Relaxed structures from a DFT study of SiMe3(NHSiMe3) adsorbed on a free sheet of graphene

They can include metastable forms and reference structures, such as a clean host or a free molecule. Learned potentials proposed many of the starting structures, and made any amorphous part.

A slab (C56H19NSi2), relaxed in r2SCAN+rVV10 with the first atom held:
78
Lattice="12.2736 0 0 -6.1368 10.6293 0 0 0 24" pbc="T T F"
C 0 0 5.001
C 2.455 0 4.998
C 4.909 0 4.991
C 7.364 0 4.987
C 9.819 0 4.991
C 0 1.417 4.996
C 2.455 1.417 4.993
C 4.909 1.417 4.986
C 7.364 1.417 4.981
C 9.819 1.417 4.989
C -1.228 2.126 4.99
C 1.227 2.126 4.992
C 3.682 2.126 4.986
C 6.137 2.126 4.98
C 8.591 2.125 4.983
C -1.227 3.543 4.982
C 1.227 3.543 4.983
C 3.682 3.543 4.978
C 6.137 3.543 4.984
C 8.592 3.542 4.981
C -2.454 4.251 4.975
C 0 4.252 4.981
C 2.454 4.251 4.976
C 4.909 4.251 4.984
C 7.364 4.251 4.988
C -2.454 5.669 4.976
C 0 5.669 4.98
C 2.454 5.669 4.976
C 4.909 5.668 4.989
C 7.364 5.669 4.994
C -3.682 6.378 4.988
C -1.227 6.377 4.981
C 1.227 6.377 4.98
C 3.682 6.378 4.981
C 6.136 6.378 4.996
C -3.682 7.795 4.996
C -1.227 7.795 4.988
C 1.227 7.795 4.984
C 3.682 7.795 4.98
C 6.137 7.795 4.996
C -4.909 8.504 5.001
C -2.455 8.503 4.994
C 0 8.503 4.988
C 2.455 8.503 4.984
C 4.909 8.504 4.987
C -4.909 9.921 5.002
C -2.455 9.921 4.995
C 0 9.921 4.989
C 2.455 9.921 4.988
C 4.909 9.921 4.994
H 7.106 2.581 7.545
H 3.514 4.705 7.497
H 9.137 5.006 7.514
H 4.587 7.673 7.581
H 6.63 5.917 7.906
C 7.141 2.587 8.637
C 3.501 4.693 8.588
C 9.199 4.839 8.592
C 4.411 7.603 8.657
H -2.302 4.084 8.76
N 6.381 5.479 8.787
H 3.37 7.887 8.835
H 3.705 3.666 8.905
H 2.487 4.946 8.912
H 7.884 1.849 8.951
H 6.165 2.25 8.996
H -2.742 5.772 9.052
H 5.05 8.342 9.146
Si 7.549 4.298 9.284
Si 4.77 5.88 9.287
C 7.652 4.202 11.148
C 4.627 5.843 11.15
H 8.497 3.569 11.43
H 3.649 6.234 11.444
H 6.759 3.764 11.596
H 4.704 4.833 11.554
H 7.805 5.185 11.596
H 5.39 6.457 11.63

A slab (C56H19NSi2), relaxed in r2SCAN+rVV10 with the first atom held:
78
Lattice="12.2736 0 0 -6.1368 10.6293 0 0 0 24" pbc="T T F"
C 0 0 5.001
C 2.455 0 4.999
C 4.909 0 5.018
C 7.364 0 5.036
C 9.819 -0.001 5.022
C 0 1.417 5.005
C 2.455 1.417 5.007
C 4.909 1.417 5.027
C 7.364 1.417 5.038
C 9.819 1.417 5.028
C -1.227 2.126 5.022
C 1.227 2.126 5.007
C 3.682 2.126 5.024
C 6.137 2.126 5.038
C 8.592 2.126 5.038
C -1.227 3.543 5.033
C 1.227 3.542 5.026
C 3.682 3.543 5.033
C 6.137 3.543 5.039
C 8.592 3.543 5.039
C -2.455 4.252 5.037
C 0 4.251 5.035
C 2.455 4.251 5.035
C 4.909 4.251 5.038
C 7.364 4.252 5.038
C -2.455 5.669 5.031
C 0 5.669 5.041
C 2.455 5.669 5.041
C 4.91 5.669 5.034
C 7.364 5.669 5.027
C -3.682 6.378 5.017
C -1.228 6.377 5.035
C 1.227 6.377 5.042
C 3.682 6.377 5.036
C 6.137 6.377 5.024
C -3.682 7.794 5
C -1.228 7.795 5.028
C 1.227 7.795 5.041
C 3.683 7.795 5.029
C 6.137 7.795 5.009
C -4.909 8.503 4.997
C -2.455 8.503 5.008
C 0 8.503 5.035
C 2.455 8.503 5.036
C 4.909 8.504 5.011
C -4.909 9.92 4.998
C -2.454 9.92 5.003
C 0 9.921 5.03
C 2.455 9.92 5.033
C 4.91 9.92 5.006
H 3.353 0.171 7.707
H 1.293 1.231 7.678
H -4.284 8.02 7.71
H 5.954 9.135 7.662
H -0.234 2.012 8.072
H -2.726 7.279 8.061
H -1.302 9.931 8.092
H 4.458 9.963 8.08
C 0.648 1.533 8.507
C -3.611 7.731 8.519
C 5.351 9.492 8.5
C -2.182 10.409 8.531
H 4.293 0.635 9.122
H 1.192 2.282 9.088
H 8.155 6.962 9.107
H 5.036 8.617 9.074
Si 0.171 0.067 9.567
Si -3.151 9.201 9.582
N -4.563 9.947 10.258
H 10.46 1.114 10.62
H -1.176 8.159 10.659
C 11.371 0.636 10.987
C -2.093 8.633 11.015
H -4.571 9.943 11.269
H -0.381 1.361 11.615
H -2.621 7.905 11.635
H 4.933 10.427 11.62
H -1.803 9.471 11.653

A slab (C56H19NSi2), relaxed in r2SCAN+rVV10 with the first atom held:
78
Lattice="12.2736 0 0 -6.1368 10.6293 0 0 0 24" pbc="T T F"
C 0 0 5.001
C 2.455 0 5.018
C 4.91 0 5.034
C 7.364 0 5.036
C 9.819 0 5.017
C 0.001 1.417 5
C 2.455 1.417 5.014
C 4.909 1.417 5.035
C 7.364 1.417 5.037
C 9.819 1.417 5.02
C -1.227 2.126 5.01
C 1.228 2.126 5.001
C 3.682 2.126 5.027
C 6.137 2.126 5.037
C 8.591 2.126 5.03
C -1.227 3.544 5.012
C 1.228 3.543 5.006
C 3.682 3.543 5.027
C 6.137 3.543 5.032
C 8.592 3.544 5.024
C -2.454 4.253 5.015
C 0.001 4.252 5.007
C 2.455 4.252 5.019
C 4.909 4.252 5.031
C 7.364 4.252 5.023
C -2.454 5.67 5.008
C 0 5.669 5.007
C 2.455 5.669 5.024
C 4.91 5.669 5.028
C 7.364 5.67 5.016
C -3.682 6.378 5.01
C -1.227 6.378 5.006
C 1.227 6.378 5.019
C 3.682 6.378 5.028
C 6.137 6.378 5.021
C -3.682 7.795 5.015
C -1.227 7.795 5.018
C 1.227 7.795 5.027
C 3.682 7.795 5.025
C 6.137 7.795 5.017
C -4.909 8.504 5.015
C -2.455 8.504 5.021
C 0 8.504 5.028
C 2.455 8.504 5.028
C 4.909 8.504 5.017
C -4.909 9.921 5.01
C -2.455 9.921 5.027
C 0 9.921 5.035
C 2.455 9.921 5.028
C 4.91 9.921 5.007
H 11.14 0.513 7.511
H 8.508 5.087 7.527
H 1.235 2.648 7.65
H -0.726 6.05 7.648
H 10.094 2.952 7.99
C 11.289 0.426 8.59
C 8.515 5.253 8.606
C 1.207 2.555 8.737
C -0.815 6.072 8.737
N -1.71 3.218 8.848
H 8.252 6.3 8.776
H 5.925 10.299 8.752
H 10.358 0.055 9.023
H 1.958 1.815 9.03
H 7.728 4.633 9.041
H -1.074 7.093 9.031
H 0.173 5.851 9.149
H 1.512 3.518 9.156
Si -0.503 2.072 9.334
Si -2.09 4.838 9.339
C -0.437 1.926 11.197
C -2.17 4.964 11.202
H 0.222 1.098 11.476
H -2.549 5.949 11.487
H 10.851 1.729 11.622
H 9.438 4.212 11.63
H -0.041 2.825 11.671
H -1.19 4.848 11.67

The free adsorbate (C6H19NSi2), relaxed in r2SCAN+rVV10:
28
C6H19NSi2
Si -0.193 -1.581 0.145
C 1.271 -2.024 -0.933
H 2.21 -1.945 -0.38
H 1.184 -3.048 -1.306
H 1.345 -1.368 -1.803
C -0.318 -2.783 1.57
H 0.58 -2.76 2.191
H -0.442 -3.807 1.21
H -1.175 -2.555 2.209
C -1.737 -1.691 -0.907
H -1.686 -1.025 -1.771
H -2.627 -1.421 -0.334
H -1.876 -2.707 -1.287
C 0.327 2.774 1.583
Si 0.191 1.58 0.151
C 1.733 1.679 -0.903
C -1.269 2.045 -0.923
N -0.005 -0.001 0.833
H -0.57 2.751 2.206
H 0.453 3.8 1.228
H 1.184 2.538 2.218
H 2.621 1.39 -0.336
H 1.67 1.024 -1.774
H 1.886 2.696 -1.273
H -1.167 3.067 -1.296
H -2.208 1.98 -0.368
H -1.354 1.39 -1.793
H -0.03 0 1.843
